Relaxed structures from a DFT study of an adlayer of TiCp on Al-terminated γ-TiAl(110)

They can include metastable forms and reference structures, such as a clean host or a free molecule. Learned potentials proposed many of the starting structures, and made any amorphous part.

A slab (Al64C10H10Ti50), relaxed in rev-vdW-DF2 with the first 64 atoms held:
134
Lattice="13.8647 0 0 -4.3372 13.1689 0 0 0 27.5" pbc="T T F"
Al 5.795 0.823 6
Al 12.727 0.823 6
Al 3.519 2.469 6
Al 10.452 2.469 6
Al 1.244 4.115 6
Al 8.177 4.115 6
Al -1.031 5.761 6
Al 5.901 5.761 6
Al 3.626 7.407 6
Al 10.559 7.407 6
Al 1.351 9.054 6
Al 8.283 9.054 6
Al -0.924 10.7 6
Al 6.008 10.7 6
Al -3.2 12.346 6
Al 3.733 12.346 6
Ti 3.466 0 7.404
Ti 10.399 0 7.404
Ti 1.191 1.646 7.404
Ti 8.123 1.646 7.404
Ti -1.084 3.292 7.404
Ti 5.848 3.292 7.404
Ti 3.573 4.938 7.404
Ti 10.505 4.938 7.404
Ti 1.298 6.584 7.404
Ti 8.23 6.584 7.404
Ti -0.978 8.23 7.404
Ti 5.955 8.23 7.404
Ti -3.253 9.877 7.404
Ti 3.679 9.877 7.404
Ti 1.404 11.523 7.404
Ti 8.337 11.523 7.404
Al 5.795 0.823 8.808
Al 12.727 0.823 8.808
Al 3.519 2.469 8.808
Al 10.452 2.469 8.808
Al 1.244 4.115 8.808
Al 8.177 4.115 8.808
Al -1.031 5.761 8.808
Al 5.901 5.761 8.808
Al 3.626 7.407 8.808
Al 10.559 7.407 8.808
Al 1.351 9.054 8.808
Al 8.283 9.054 8.808
Al -0.924 10.7 8.808
Al 6.008 10.7 8.808
Al -3.2 12.346 8.808
Al 3.733 12.346 8.808
Ti 3.466 0 10.212
Ti 10.399 0 10.212
Ti 1.191 1.646 10.212
Ti 8.123 1.646 10.212
Ti -1.084 3.292 10.212
Ti 5.848 3.292 10.212
Ti 3.573 4.938 10.212
Ti 10.505 4.938 10.212
Ti 1.298 6.584 10.212
Ti 8.23 6.584 10.212
Ti -0.978 8.23 10.212
Ti 5.955 8.23 10.212
Ti -3.253 9.877 10.212
Ti 3.679 9.877 10.212
Ti 1.404 11.523 10.212
Ti 8.337 11.523 10.212
Al 5.781 0.833 11.613
Al 12.726 0.821 11.633
Al 10.453 2.434 11.608
Al 3.505 2.481 11.626
Al 1.225 4.132 11.638
Al 8.144 4.106 11.617
Al 5.901 5.759 11.632
Al 3.627 7.409 11.632
Al 8.303 9.037 11.638
Al 1.384 9.062 11.617
Al -0.926 10.735 11.608
Al 6.022 10.688 11.626
Al -3.199 12.348 11.633
Al 3.746 12.336 11.613
Al -1.032 5.764 11.654
Al 10.56 7.404 11.654
Ti 3.464 0.023 13.046
Ti 8.093 1.605 13
Ti 1.173 1.671 13.045
Ti 5.829 3.287 13.048
Ti 10.443 4.842 12.965
Ti 3.551 4.951 13.044
Ti 5.977 8.217 13.044
Ti -0.915 8.327 12.965
Ti 3.699 9.882 13.048
Ti 8.354 11.498 13.045
Ti 1.434 11.564 13
Ti 6.063 13.146 13.046
Ti 12.738 3.298 13.087
Ti 8.252 6.542 13.096
Ti 1.276 6.626 13.095
Ti -3.21 9.871 13.087
Al 5.789 0.825 14.36
Al 12.721 0.801 14.354
Al 10.411 2.393 14.364
Al 3.5 2.485 14.362
Al 1.229 4.133 14.361
Al 8.121 4.06 14.384
Al 5.884 5.751 14.359
Al 3.643 7.418 14.359
Al 8.299 9.036 14.361
Al 1.407 9.109 14.384
Al 6.027 10.684 14.362
Al -0.883 10.776 14.364
Al 3.738 12.344 14.36
Al -3.193 12.368 14.354
Al -1.026 5.766 14.456
Al 10.553 7.403 14.456
Ti 10.514 4.883 15.621
Ti -0.987 8.285 15.621
H 9.784 2.081 16.946
H -0.264 11.09 16.945
C 10.062 3.11 17.17
C -0.539 10.059 17.169
H 12.292 3.012 17.355
H 8.061 4.12 17.354
C 9.145 4.185 17.399
C 0.38 8.987 17.398
H 1.465 9.055 17.353
H -2.77 10.152 17.354
C 11.372 3.582 17.461
C -1.848 9.584 17.46
C 9.902 5.315 17.825
C -0.373 7.856 17.825
C 11.276 4.933 17.863
C -1.749 8.233 17.863
H -1.751 5.559 18.149
H 9.489 6.285 18.091
H 0.042 6.886 18.09
H 11.281 7.605 18.149

A slab (Al64C10H10Ti50), relaxed in rev-vdW-DF2 with the first 64 atoms held:
134
Lattice="13.8647 0 0 -4.3372 13.1689 0 0 0 27.5" pbc="T T F"
Al 5.795 0.823 6
Al 12.727 0.823 6
Al 3.519 2.469 6
Al 10.452 2.469 6
Al 1.244 4.115 6
Al 8.177 4.115 6
Al -1.031 5.761 6
Al 5.901 5.761 6
Al 3.626 7.407 6
Al 10.559 7.407 6
Al 1.351 9.054 6
Al 8.283 9.054 6
Al -0.924 10.7 6
Al 6.008 10.7 6
Al -3.2 12.346 6
Al 3.733 12.346 6
Ti 3.466 0 7.404
Ti 10.399 0 7.404
Ti 1.191 1.646 7.404
Ti 8.123 1.646 7.404
Ti -1.084 3.292 7.404
Ti 5.848 3.292 7.404
Ti 3.573 4.938 7.404
Ti 10.505 4.938 7.404
Ti 1.298 6.584 7.404
Ti 8.23 6.584 7.404
Ti -0.978 8.23 7.404
Ti 5.955 8.23 7.404
Ti -3.253 9.877 7.404
Ti 3.679 9.877 7.404
Ti 1.404 11.523 7.404
Ti 8.337 11.523 7.404
Al 5.795 0.823 8.808
Al 12.727 0.823 8.808
Al 3.519 2.469 8.808
Al 10.452 2.469 8.808
Al 1.244 4.115 8.808
Al 8.177 4.115 8.808
Al -1.031 5.761 8.808
Al 5.901 5.761 8.808
Al 3.626 7.407 8.808
Al 10.559 7.407 8.808
Al 1.351 9.054 8.808
Al 8.283 9.054 8.808
Al -0.924 10.7 8.808
Al 6.008 10.7 8.808
Al -3.2 12.346 8.808
Al 3.733 12.346 8.808
Ti 3.466 0 10.212
Ti 10.399 0 10.212
Ti 1.191 1.646 10.212
Ti 8.123 1.646 10.212
Ti -1.084 3.292 10.212
Ti 5.848 3.292 10.212
Ti 3.573 4.938 10.212
Ti 10.505 4.938 10.212
Ti 1.298 6.584 10.212
Ti 8.23 6.584 10.212
Ti -0.978 8.23 10.212
Ti 5.955 8.23 10.212
Ti -3.253 9.877 10.212
Ti 3.679 9.877 10.212
Ti 1.404 11.523 10.212
Ti 8.337 11.523 10.212
Al 5.781 0.833 11.613
Al 12.725 0.823 11.633
Al 10.453 2.436 11.618
Al 3.503 2.48 11.626
Al 1.222 4.129 11.638
Al 8.142 4.106 11.608
Al 5.899 5.76 11.633
Al 3.627 7.409 11.633
Al 8.304 9.041 11.638
Al 1.384 9.064 11.608
Al -0.927 10.735 11.616
Al 6.023 10.69 11.626
Al -3.199 12.348 11.632
Al 3.746 12.336 11.613
Al -1.035 5.762 11.655
Al 10.561 7.408 11.653
Ti 3.464 0.021 13.047
Ti 8.093 1.605 13
Ti 1.171 1.665 13.044
Ti 5.825 3.288 13.046
Ti 3.542 4.948 13.045
Ti 10.432 4.851 12.964
Ti 5.982 8.222 13.045
Ti -0.908 8.322 12.964
Ti 3.7 9.883 13.046
Ti 8.354 11.508 13.044
Ti 1.432 11.565 13
Ti 6.061 13.15 13.048
Ti 12.733 3.302 13.097
Ti 8.247 6.547 13.087
Ti 1.277 6.624 13.088
Ti -3.208 9.87 13.095
Al 5.79 0.828 14.36
Al 12.721 0.805 14.359
Al 10.415 2.401 14.386
Al 3.497 2.483 14.362
Al 1.222 4.126 14.362
Al 8.116 4.053 14.363
Al 5.881 5.749 14.353
Al 3.643 7.421 14.354
Al 8.303 9.046 14.36
Al 1.407 9.117 14.365
Al 6.027 10.687 14.362
Al -0.891 10.772 14.382
Al 3.735 12.342 14.36
Al -3.196 12.367 14.358
Al -1.036 5.759 14.458
Al 10.558 7.416 14.454
Ti 10.446 4.935 15.621
Ti -0.932 8.247 15.62
H 8 3.377 16.939
H 1.488 9.833 16.95
C 8.889 3.967 17.164
C 0.596 9.249 17.173
H 8.093 6.055 17.318
H -0.992 10.835 17.329
H 10.474 2.386 17.378
C 10.194 3.436 17.412
C 8.922 5.362 17.441
H 1.386 7.164 17.387
C -0.715 9.785 17.385
C 0.555 7.86 17.478
C 11.025 4.513 17.835
C -1.554 8.717 17.815
C 10.231 5.7 17.853
C -0.762 7.531 17.872
H 12.073 4.429 18.112
H 10.559 6.694 18.132
H -2.608 8.808 18.07
H -1.097 6.543 18.166

A slab (Al64C15H15Ti51, net moment 0.6 μB), relaxed in rev-vdW-DF2 with the first 64 atoms held:
145
Lattice="13.8647 0 0 -4.3372 13.1689 0 0 0 27.5" pbc="T T F"
Al 5.795 0.823 6
Al 12.727 0.823 6
Al 3.519 2.469 6
Al 10.452 2.469 6
Al 1.244 4.115 6
Al 8.177 4.115 6
Al -1.031 5.761 6
Al 5.901 5.761 6
Al 3.626 7.407 6
Al 10.559 7.407 6
Al 1.351 9.054 6
Al 8.283 9.054 6
Al -0.924 10.7 6
Al 6.008 10.7 6
Al -3.2 12.346 6
Al 3.733 12.346 6
Ti 3.466 0 7.404
Ti 10.399 0 7.404
Ti 1.191 1.646 7.404
Ti 8.123 1.646 7.404
Ti -1.084 3.292 7.404
Ti 5.848 3.292 7.404
Ti 3.573 4.938 7.404
Ti 10.505 4.938 7.404
Ti 1.298 6.584 7.404
Ti 8.23 6.584 7.404
Ti -0.978 8.23 7.404
Ti 5.955 8.23 7.404
Ti -3.253 9.877 7.404
Ti 3.679 9.877 7.404
Ti 1.404 11.523 7.404
Ti 8.337 11.523 7.404
Al 5.795 0.823 8.808
Al 12.727 0.823 8.808
Al 3.519 2.469 8.808
Al 10.452 2.469 8.808
Al 1.244 4.115 8.808
Al 8.177 4.115 8.808
Al -1.031 5.761 8.808
Al 5.901 5.761 8.808
Al 3.626 7.407 8.808
Al 10.559 7.407 8.808
Al 1.351 9.054 8.808
Al 8.283 9.054 8.808
Al -0.924 10.7 8.808
Al 6.008 10.7 8.808
Al -3.2 12.346 8.808
Al 3.733 12.346 8.808
Ti 3.466 0 10.212
Ti 10.399 0 10.212
Ti 1.191 1.646 10.212
Ti 8.123 1.646 10.212
Ti -1.084 3.292 10.212
Ti 5.848 3.292 10.212
Ti 3.573 4.938 10.212
Ti 10.505 4.938 10.212
Ti 1.298 6.584 10.212
Ti 8.23 6.584 10.212
Ti -0.978 8.23 10.212
Ti 5.955 8.23 10.212
Ti -3.253 9.877 10.212
Ti 3.679 9.877 10.212
Ti 1.404 11.523 10.212
Ti 8.337 11.523 10.212
Al 5.787 0.823 11.611
Al 12.727 0.835 11.621
Al 10.446 2.444 11.604
Al 3.504 2.466 11.616
Al 1.209 4.125 11.629
Al 8.131 4.116 11.622
Al 5.893 5.741 11.643
Al 3.61 7.395 11.639
Al 1.395 9.057 11.62
Al 8.322 9.051 11.64
Al -0.914 10.731 11.609
Al 6.028 10.712 11.629
Al 3.755 12.328 11.617
Al -3.183 12.351 11.622
Al -1.044 5.765 11.654
Al 10.549 7.408 11.658
Ti 5.982 8.23 12.933
Ti 3.481 0.013 13.041
Ti 8.091 1.61 12.993
Ti 1.171 1.665 13.03
Ti 5.806 3.273 13.049
Ti 3.5 4.882 13.022
Ti 10.417 4.856 12.966
Ti -0.916 8.322 12.963
Ti 1.459 11.548 13.004
Ti 8.403 11.565 13.016
Ti 6.08 13.165 13.043
Ti 12.718 3.306 13.082
Ti 1.266 6.605 13.095
Ti 8.221 6.572 13.133
Ti -3.201 9.884 13.086
Ti 3.732 9.859 13.09
Al 5.8 0.815 14.358
Al 12.726 0.824 14.355
Al 10.397 2.407 14.359
Al 3.491 2.461 14.364
Al 1.204 4.116 14.363
Al 8.098 4.06 14.383
Al 5.833 5.708 14.396
Al 3.609 7.354 14.388
Al 1.41 9.088 14.379
Al 8.33 9.1 14.385
Al 6.078 10.743 14.386
Al -0.867 10.77 14.362
Al -3.172 12.376 14.354
Al 3.762 12.353 14.359
Al -1.045 5.766 14.456
Al 10.552 7.415 14.454
Ti 10.48 4.894 15.621
Ti 5.969 8.233 15.568
Ti -0.985 8.283 15.622
H 9.829 2.049 16.902
H -0.137 11.026 16.987
C 10.08 3.084 17.136
C -0.454 10.007 17.207
H 12.312 3.045 17.327
H 8.05 4.025 17.34
C 11.375 3.587 17.442
C 9.132 4.128 17.386
C 0.417 8.891 17.41
H 1.503 8.909 17.353
H -2.677 10.193 17.4
C -1.781 9.582 17.491
C 6.348 7.17 17.615
C 4.99 7.605 17.637
C 7.178 8.329 17.565
H 8.266 8.343 17.569
C 4.984 9.023 17.601
C 6.328 9.476 17.558
H 4.101 9.659 17.572
H 6.656 10.513 17.551
H 6.687 6.139 17.666
H 4.116 6.96 17.689
C 9.855 5.269 17.837
C -0.382 7.784 17.815
C 11.239 4.925 17.871
C -1.74 8.22 17.866
H 9.419 6.221 18.132
H -0.006 6.793 18.061
H 11.263 7.621 18.142
H -1.808 5.569 18.174

A slab (Al64C15H15Ti51, net moment 0.6 μB), relaxed in rev-vdW-DF2 with the first 64 atoms held:
145
Lattice="13.8647 0 0 -4.3372 13.1689 0 0 0 27.5" pbc="T T F"
Al 5.795 0.823 6
Al 12.727 0.823 6
Al 3.519 2.469 6
Al 10.452 2.469 6
Al 1.244 4.115 6
Al 8.177 4.115 6
Al -1.031 5.761 6
Al 5.901 5.761 6
Al 3.626 7.407 6
Al 10.559 7.407 6
Al 1.351 9.054 6
Al 8.283 9.054 6
Al -0.924 10.7 6
Al 6.008 10.7 6
Al -3.2 12.346 6
Al 3.733 12.346 6
Ti 3.466 0 7.404
Ti 10.399 0 7.404
Ti 1.191 1.646 7.404
Ti 8.123 1.646 7.404
Ti -1.084 3.292 7.404
Ti 5.848 3.292 7.404
Ti 3.573 4.938 7.404
Ti 10.505 4.938 7.404
Ti 1.298 6.584 7.404
Ti 8.23 6.584 7.404
Ti -0.978 8.23 7.404
Ti 5.955 8.23 7.404
Ti -3.253 9.877 7.404
Ti 3.679 9.877 7.404
Ti 1.404 11.523 7.404
Ti 8.337 11.523 7.404
Al 5.795 0.823 8.808
Al 12.727 0.823 8.808
Al 3.519 2.469 8.808
Al 10.452 2.469 8.808
Al 1.244 4.115 8.808
Al 8.177 4.115 8.808
Al -1.031 5.761 8.808
Al 5.901 5.761 8.808
Al 3.626 7.407 8.808
Al 10.559 7.407 8.808
Al 1.351 9.054 8.808
Al 8.283 9.054 8.808
Al -0.924 10.7 8.808
Al 6.008 10.7 8.808
Al -3.2 12.346 8.808
Al 3.733 12.346 8.808
Ti 3.466 0 10.212
Ti 10.399 0 10.212
Ti 1.191 1.646 10.212
Ti 8.123 1.646 10.212
Ti -1.084 3.292 10.212
Ti 5.848 3.292 10.212
Ti 3.573 4.938 10.212
Ti 10.505 4.938 10.212
Ti 1.298 6.584 10.212
Ti 8.23 6.584 10.212
Ti -0.978 8.23 10.212
Ti 5.955 8.23 10.212
Ti -3.253 9.877 10.212
Ti 3.679 9.877 10.212
Ti 1.404 11.523 10.212
Ti 8.337 11.523 10.212
Al 5.784 0.819 11.621
Al 10.467 2.433 11.64
Al 3.541 2.482 11.604
Al 8.171 4.092 11.629
Al 1.229 4.158 11.622
Al 5.925 5.746 11.617
Al -1.015 5.776 11.643
Al 3.623 7.415 11.611
Al 10.565 7.426 11.64
Al 8.294 9.01 11.62
Al 1.35 9.07 11.616
Al -0.944 10.729 11.629
Al 5.981 10.68 11.609
Al 3.733 12.328 11.622
Al 12.724 0.832 11.657
Al -3.207 12.357 11.654
Ti 10.514 4.912 12.933
Ti 8.105 1.57 13.015
Ti 1.243 1.755 12.966
Ti 5.858 3.275 13.043
Ti 3.597 4.98 12.993
Ti 1.303 6.63 13.049
Ti 5.948 8.171 13.004
Ti -0.947 8.317 13.022
Ti 3.672 9.858 13.041
Ti 8.27 11.435 12.961
Ti 1.381 11.536 13.03
Ti 3.435 0.055 13.081
Ti -1.075 3.303 13.133
Ti 8.263 6.539 13.09
Ti 10.583 9.9 13.095
Ti 6.071 13.118 13.085
Al 5.795 0.824 14.355
Al 10.423 2.409 14.384
Al 3.562 2.541 14.358
Al 8.156 4.034 14.386
Al 1.272 4.207 14.383
Al 5.904 5.731 14.359
Al -1.002 5.842 14.396
Al 3.635 7.405 14.358
Al 10.604 7.44 14.388
Al 8.269 8.986 14.379
Al 1.35 9.083 14.364
Al 5.959 10.623 14.361
Al -0.938 10.738 14.363
Al 3.714 12.31 14.354
Al 12.719 0.827 14.454
Al -3.208 12.358 14.455
Ti 1.228 1.683 15.621
Ti 10.507 4.922 15.568
Ti 8.285 11.513 15.619
H 3.739 3.181 16.893
H 5.94 9.864 16.986
C 2.833 2.622 17.128
C 6.812 10.479 17.205
H 3.563 0.511 17.312
H 1.31 4.26 17.346
C 2.758 1.233 17.432
C 1.548 3.199 17.387
H 8.46 8.956 17.35
C 8.142 9.995 17.407
H 5.949 12.536 17.398
C 6.806 11.873 17.489
H 11.138 2.693 17.55
H 8.572 3.538 17.552
C 10.809 3.73 17.555
C 9.453 4.175 17.558
C 11.648 4.883 17.608
C 9.459 5.594 17.612
C 10.807 6.035 17.643
H 8.577 6.231 17.594
H -1.131 4.886 17.652
H 11.144 7.067 17.699
C 0.691 2.156 17.842
C 8.949 11.097 17.812
C 1.447 0.947 17.869
C 8.115 12.255 17.862
H 12.757 0.091 18.135
H -0.348 2.276 18.143
H 10.008 11.046 18.056
H -3.247 13.139 18.174

A slab (Al64C15H15Ti51, net moment 0.6 μB), relaxed in rev-vdW-DF2 with the first 64 atoms held:
145
Lattice="13.8647 0 0 -4.3372 13.1689 0 0 0 27.5" pbc="T T F"
Al 5.795 0.823 6
Al 12.727 0.823 6
Al 3.519 2.469 6
Al 10.452 2.469 6
Al 1.244 4.115 6
Al 8.177 4.115 6
Al -1.031 5.761 6
Al 5.901 5.761 6
Al 3.626 7.407 6
Al 10.559 7.407 6
Al 1.351 9.054 6
Al 8.283 9.054 6
Al -0.924 10.7 6
Al 6.008 10.7 6
Al -3.2 12.346 6
Al 3.733 12.346 6
Ti 3.466 0 7.404
Ti 10.399 0 7.404
Ti 1.191 1.646 7.404
Ti 8.123 1.646 7.404
Ti -1.084 3.292 7.404
Ti 5.848 3.292 7.404
Ti 3.573 4.938 7.404
Ti 10.505 4.938 7.404
Ti 1.298 6.584 7.404
Ti 8.23 6.584 7.404
Ti -0.978 8.23 7.404
Ti 5.955 8.23 7.404
Ti -3.253 9.877 7.404
Ti 3.679 9.877 7.404
Ti 1.404 11.523 7.404
Ti 8.337 11.523 7.404
Al 5.795 0.823 8.808
Al 12.727 0.823 8.808
Al 3.519 2.469 8.808
Al 10.452 2.469 8.808
Al 1.244 4.115 8.808
Al 8.177 4.115 8.808
Al -1.031 5.761 8.808
Al 5.901 5.761 8.808
Al 3.626 7.407 8.808
Al 10.559 7.407 8.808
Al 1.351 9.054 8.808
Al 8.283 9.054 8.808
Al -0.924 10.7 8.808
Al 6.008 10.7 8.808
Al -3.2 12.346 8.808
Al 3.733 12.346 8.808
Ti 3.466 0 10.212
Ti 10.399 0 10.212
Ti 1.191 1.646 10.212
Ti 8.123 1.646 10.212
Ti -1.084 3.292 10.212
Ti 5.848 3.292 10.212
Ti 3.573 4.938 10.212
Ti 10.505 4.938 10.212
Ti 1.298 6.584 10.212
Ti 8.23 6.584 10.212
Ti -0.978 8.23 10.212
Ti 5.955 8.23 10.212
Ti -3.253 9.877 10.212
Ti 3.679 9.877 10.212
Ti 1.404 11.523 10.212
Ti 8.337 11.523 10.212
Al 5.773 0.84 11.617
Al 12.71 0.818 11.622
Al 10.442 2.437 11.608
Al 3.5 2.457 11.629
Al 1.205 4.118 11.64
Al 8.132 4.111 11.621
Al 5.917 5.774 11.64
Al 3.635 7.428 11.643
Al 8.318 9.043 11.629
Al 1.396 9.052 11.622
Al -0.919 10.725 11.604
Al 6.024 10.703 11.616
Al -3.2 12.334 11.621
Al 3.74 12.345 11.611
Al -1.022 5.761 11.657
Al 10.572 7.403 11.654
Ti 3.545 4.938 12.933
Ti 3.448 0.004 13.043
Ti 1.125 1.604 13.015
Ti 8.069 1.621 13.004
Ti 10.443 4.847 12.963
Ti -0.89 8.313 12.966
Ti 6.028 8.287 13.022
Ti 3.722 9.896 13.049
Ti 8.357 11.504 13.03
Ti 1.436 11.559 12.994
Ti 6.047 13.156 13.041
Ti 5.796 3.31 13.09
Ti 12.729 3.285 13.085
Ti 1.306 6.597 13.133
Ti 8.261 6.564 13.096
Ti -3.191 9.863 13.081
Al 5.766 0.816 14.359
Al 12.7 0.793 14.354
Al 3.45 2.425 14.387
Al 10.395 2.398 14.361
Al 1.197 4.069 14.385
Al 8.117 4.081 14.381
Al 5.918 5.815 14.388
Al 3.694 7.461 14.396
Al 1.429 9.108 14.383
Al 8.324 9.052 14.363
Al 6.037 10.708 14.364
Al -0.869 10.762 14.359
Al -3.198 12.345 14.355
Al 3.728 12.354 14.358
Al -1.024 5.754 14.453
Al 10.573 7.402 14.455
Ti 3.557 4.937 15.568
Ti 10.515 4.884 15.622
Ti -0.954 8.275 15.621
H -0.306 11.119 16.906
H 9.716 2.12 16.974
C -0.559 10.085 17.138
C 10.018 3.143 17.196
H -2.792 10.126 17.318
H 12.245 2.99 17.38
H 8.045 4.209 17.359
C 9.131 4.244 17.411
C 0.387 9.04 17.392
H 1.469 9.142 17.351
C -1.857 9.583 17.438
C 11.34 3.586 17.48
H 2.927 2.643 17.551
H 5.457 3.567 17.581
C 3.225 3.688 17.556
C 4.557 4.178 17.605
H 1.257 4.768 17.564
C 2.344 4.812 17.561
C 4.511 5.596 17.642
C 3.142 5.993 17.614
H 5.367 6.265 17.694
H 2.775 7.015 17.66
C 9.915 5.36 17.822
C -0.34 7.899 17.839
C 11.279 4.944 17.864
C -1.724 8.244 17.867
H -1.732 5.554 18.142
H 9.526 6.343 18.077
H 0.094 6.946 18.134
H 11.321 7.601 18.165

A slab (Al64C15H15Ti51, net moment 0.6 μB), relaxed in rev-vdW-DF2 with the first 64 atoms held:
145
Lattice="13.8647 0 0 -4.3372 13.1689 0 0 0 27.5" pbc="T T F"
Al 5.795 0.823 6
Al 12.727 0.823 6
Al 3.519 2.469 6
Al 10.452 2.469 6
Al 1.244 4.115 6
Al 8.177 4.115 6
Al -1.031 5.761 6
Al 5.901 5.761 6
Al 3.626 7.407 6
Al 10.559 7.407 6
Al 1.351 9.054 6
Al 8.283 9.054 6
Al -0.924 10.7 6
Al 6.008 10.7 6
Al -3.2 12.346 6
Al 3.733 12.346 6
Ti 3.466 0 7.404
Ti 10.399 0 7.404
Ti 1.191 1.646 7.404
Ti 8.123 1.646 7.404
Ti -1.084 3.292 7.404
Ti 5.848 3.292 7.404
Ti 3.573 4.938 7.404
Ti 10.505 4.938 7.404
Ti 1.298 6.584 7.404
Ti 8.23 6.584 7.404
Ti -0.978 8.23 7.404
Ti 5.955 8.23 7.404
Ti -3.253 9.877 7.404
Ti 3.679 9.877 7.404
Ti 1.404 11.523 7.404
Ti 8.337 11.523 7.404
Al 5.795 0.823 8.808
Al 12.727 0.823 8.808
Al 3.519 2.469 8.808
Al 10.452 2.469 8.808
Al 1.244 4.115 8.808
Al 8.177 4.115 8.808
Al -1.031 5.761 8.808
Al 5.901 5.761 8.808
Al 3.626 7.407 8.808
Al 10.559 7.407 8.808
Al 1.351 9.054 8.808
Al 8.283 9.054 8.808
Al -0.924 10.7 8.808
Al 6.008 10.7 8.808
Al -3.2 12.346 8.808
Al 3.733 12.346 8.808
Ti 3.466 0 10.212
Ti 10.399 0 10.212
Ti 1.191 1.646 10.212
Ti 8.123 1.646 10.212
Ti -1.084 3.292 10.212
Ti 5.848 3.292 10.212
Ti 3.573 4.938 10.212
Ti 10.505 4.938 10.212
Ti 1.298 6.584 10.212
Ti 8.23 6.584 10.212
Ti -0.978 8.23 10.212
Ti 5.955 8.23 10.212
Ti -3.253 9.877 10.212
Ti 3.679 9.877 10.212
Ti 1.404 11.523 10.212
Ti 8.337 11.523 10.212
Al 5.783 0.819 11.621
Al 10.467 2.433 11.64
Al 3.541 2.482 11.604
Al 8.171 4.093 11.629
Al 1.229 4.158 11.622
Al 5.925 5.746 11.617
Al -1.015 5.776 11.644
Al 3.623 7.415 11.611
Al 10.565 7.426 11.64
Al 8.294 9.01 11.62
Al 1.35 9.07 11.616
Al -0.945 10.73 11.629
Al 5.981 10.68 11.609
Al 3.733 12.328 11.622
Al 12.723 0.831 11.658
Al -3.208 12.357 11.654
Ti 10.513 4.911 12.933
Ti 8.105 1.571 13.015
Ti 1.242 1.755 12.966
Ti 5.858 3.276 13.043
Ti 3.597 4.98 12.994
Ti 1.303 6.63 13.049
Ti 5.948 8.171 13.003
Ti -0.947 8.317 13.022
Ti 3.673 9.859 13.041
Ti 8.27 11.434 12.963
Ti 1.381 11.536 13.03
Ti 3.434 0.055 13.082
Ti -1.075 3.304 13.133
Ti 8.263 6.54 13.09
Ti 10.583 9.899 13.095
Ti 6.071 13.117 13.086
Al 5.795 0.824 14.355
Al 10.423 2.409 14.385
Al 3.562 2.541 14.359
Al 8.157 4.035 14.386
Al 1.272 4.206 14.383
Al 5.904 5.732 14.359
Al -1.002 5.842 14.396
Al 3.636 7.406 14.358
Al 10.605 7.44 14.388
Al 8.27 8.986 14.379
Al 1.35 9.084 14.364
Al 5.959 10.623 14.362
Al -0.938 10.738 14.363
Al 3.713 12.311 14.354
Al 12.719 0.826 14.454
Al -3.208 12.357 14.455
Ti 1.227 1.681 15.621
Ti 10.508 4.923 15.569
Ti 8.285 11.512 15.622
H 3.717 3.198 16.909
H 5.922 9.876 16.98
C 2.817 2.629 17.142
C 6.799 10.483 17.2
H 3.567 0.525 17.317
H 8.433 8.944 17.345
C 2.754 1.239 17.438
C 1.525 3.192 17.396
H 1.276 4.25 17.355
C 8.125 9.986 17.404
H 5.955 12.547 17.401
H 8.529 3.594 17.547
C 6.806 11.875 17.491
H 11.078 2.695 17.57
C 10.77 3.738 17.564
C 9.424 4.213 17.554
C 11.633 4.873 17.618
C 9.46 5.631 17.6
C 10.817 6.043 17.64
H 8.592 6.287 17.572
H -1.147 4.854 17.669
H 11.176 7.068 17.693
C 0.675 2.139 17.84
C 8.941 11.079 17.815
C 1.443 0.936 17.865
C 8.117 12.243 17.87
H -0.367 2.247 18.135
H 9.998 11.017 18.062
H 12.766 0.074 18.151
H -3.243 13.123 18.16
